Relaxed structures from a DFT study of Y on Ga's site at the intrinsic stacking fault on (111) in GaSb (F-43m)

They can include metastable forms and reference structures, such as a clean host or a free molecule. Learned potentials proposed many of the starting structures, and made any amorphous part.

A guest at one site (Ga95Sb96Y), relaxed in r2SCAN:
192
Lattice="13.009 -7.5107 0 0 15.0215 0 0 0 28.3559" pbc="T T T"
Y 0 -0.001 0.004
Sb 6.502 -3.754 2.641
Sb 10.839 -3.756 2.641
Sb 4.338 0.002 2.642
Sb 8.673 0 2.646
Sb 2.171 3.755 2.642
Sb 6.508 3.757 2.642
Sb 10.843 3.754 2.642
Sb 0.001 7.507 2.641
Sb 4.337 7.511 2.646
Sb 8.673 7.512 2.641
Sb 2.167 11.264 2.642
Sb 0.001 0 2.933
Ga 8.67 -5.005 3.527
Ga 6.504 -1.25 3.529
Ga 10.842 -1.254 3.529
Ga 4.34 2.505 3.527
Ga 8.675 2.504 3.529
Ga 2.17 6.257 3.529
Ga 6.507 6.26 3.529
Ga 0.001 10.01 3.527
Ga 4.336 10.015 3.529
Ga 2.21 -1.275 3.602
Ga 0.001 2.55 3.602
Ga 10.803 6.236 3.602
Sb 8.672 -5.007 6.182
Sb 2.2 -1.27 6.24
Sb 6.507 -1.255 6.186
Sb 10.842 -1.249 6.186
Sb 0 2.54 6.239
Sb 4.337 2.504 6.183
Sb 8.669 2.503 6.186
Sb 10.809 6.24 6.239
Sb 2.167 6.262 6.186
Sb 6.502 6.256 6.186
Sb 0 10.013 6.183
Sb 4.34 10.014 6.186
Ga 10.838 -6.257 7.072
Ga 4.362 -2.518 7.104
Ga 8.676 -2.503 7.066
Ga 6.504 1.249 7.066
Ga 2.172 1.254 7.072
Ga 10.839 1.254 7.066
Ga 0 5.037 7.104
Ga 4.333 5.008 7.066
Ga 8.648 4.992 7.104
Ga 2.171 8.765 7.067
Ga 6.506 8.759 7.066
Ga 0 12.514 7.072
Sb 10.838 -6.258 9.723
Sb 4.348 -2.511 9.746
Sb 8.673 -2.504 9.719
Sb 2.169 1.253 9.724
Sb 6.503 1.251 9.719
Sb 10.84 1.253 9.719
Sb -0.001 5.022 9.746
Sb 4.334 5.007 9.719
Sb 8.66 5 9.746
Sb 2.168 8.764 9.72
Sb 6.504 8.762 9.719
Sb -0.001 12.516 9.724
Ga 6.515 -3.761 10.62
Ga 10.839 -3.754 10.609
Ga 0 0 10.605
Ga 4.338 0.001 10.61
Ga 8.672 0 10.606
Ga 6.493 3.749 10.62
Ga 2.169 3.757 10.61
Ga 10.84 3.754 10.609
Ga 0 7.524 10.62
Ga 4.336 7.511 10.606
Ga 8.67 7.512 10.609
Ga 2.168 11.264 10.61
Sb 13.007 -7.51 13.274
Sb 6.508 -3.758 13.284
Sb 10.837 -3.755 13.276
Sb 4.335 0.003 13.276
Sb 8.671 0.001 13.274
Sb 13.007 0.006 13.284
Sb 2.169 3.755 13.276
Sb 6.498 3.753 13.284
Sb 10.841 3.754 13.276
Sb 4.335 7.511 13.274
Sb 8.671 7.513 13.276
Sb 2.165 11.265 13.276
Ga 10.839 -6.259 14.166
Ga 4.333 -2.503 14.158
Ga 8.672 -2.501 14.17
Ga 13.007 -2.504 14.158
Ga 6.503 1.249 14.17
Ga 2.165 1.252 14.167
Ga 10.836 1.253 14.17
Ga 4.332 5.01 14.17
Ga 8.671 5.008 14.158
Ga 13.007 5.008 14.167
Ga 2.169 8.763 14.17
Ga 6.501 8.76 14.17
Sb 10.841 -6.257 16.833
Sb 4.332 -2.499 16.822
Sb 8.673 -2.5 16.835
Sb 2.168 1.253 16.833
Sb 6.506 1.253 16.835
Sb 10.84 1.253 16.835
Sb 0 5.004 16.821
Sb 4.337 5.01 16.835
Sb 8.678 5.012 16.821
Sb 2.169 8.764 16.835
Sb 6.503 8.764 16.835
Sb 0 12.52 16.833
Ga 10.843 -3.753 17.716
Ga 6.497 -3.748 17.706
Ga 0.001 0.002 17.722
Ga 4.337 0.001 17.716
Ga 8.673 0.002 17.723
Ga 2.168 3.758 17.716
Ga 6.513 3.762 17.705
Ga 10.841 3.758 17.716
Ga 0.001 7.504 17.706
Ga 4.337 7.513 17.723
Ga 8.674 7.512 17.716
Ga 2.17 11.269 17.716
Sb 10.839 -3.755 20.365
Sb 6.487 -3.744 20.352
Sb 0 0.001 20.373
Sb 4.336 0.003 20.365
Sb 8.672 0.001 20.374
Sb 2.169 3.756 20.365
Sb 6.522 3.767 20.351
Sb 10.842 3.756 20.365
Sb 0 7.492 20.351
Sb 4.336 7.512 20.374
Sb 8.673 7.514 20.365
Sb 2.166 11.267 20.365
Ga 8.652 -4.994 21.215
Ga 4.357 2.517 21.215
Ga 0 9.992 21.215
Ga 2.169 -1.251 21.254
Ga 10.84 -1.255 21.252
Ga 6.502 -1.247 21.253
Ga 0 2.506 21.253
Ga 8.678 2.506 21.252
Ga 2.17 6.256 21.252
Ga 6.508 6.264 21.252
Ga 10.84 6.26 21.253
Ga 4.332 10.017 21.253
Sb 8.639 -4.987 23.857
Sb 2.17 -1.252 23.907
Sb 10.84 -1.255 23.908
Sb 6.501 -1.248 23.908
Sb 0 2.507 23.907
Sb 4.371 2.524 23.857
Sb 8.677 2.505 23.908
Sb 2.169 6.255 23.908
Sb 6.508 6.263 23.908
Sb 10.839 6.258 23.907
Sb 0 9.975 23.857
Sb 4.332 10.016 23.908
Ga 10.797 -6.232 24.727
Ga 2.214 1.279 24.727
Ga 0.001 12.466 24.727
Ga 4.337 -2.503 24.797
Ga 8.669 -2.5 24.791
Ga 10.841 1.248 24.791
Ga 6.51 1.255 24.791
Ga 0.001 5.009 24.796
Ga 4.341 5.011 24.791
Ga 8.673 5.008 24.796
Ga 2.169 8.758 24.791
Ga 6.501 8.766 24.791
Sb 10.627 -6.135 27.355
Sb 8.638 -2.471 27.449
Sb 10.831 1.205 27.449
Sb 6.55 1.266 27.449
Sb 2.383 1.375 27.356
Sb 4.372 5.039 27.449
Sb 2.179 8.716 27.45
Sb 6.461 8.777 27.449
Sb 0.001 12.27 27.355
Sb 4.332 -2.501 27.453
Sb 0.001 5.002 27.453
Sb 8.677 5.009 27.452
Ga 6.497 -3.751 28.342
Ga 10.799 -3.695 28.336
Ga 4.41 0.007 28.336
Ga 8.673 0 28.347
Ga 10.811 3.689 28.336
Ga 2.212 3.815 28.336
Ga 6.513 3.76 28.342
Ga 0.001 7.502 28.342
Ga 4.337 7.51 28.347
Ga 8.601 7.518 28.336
Ga 2.199 11.199 28.336
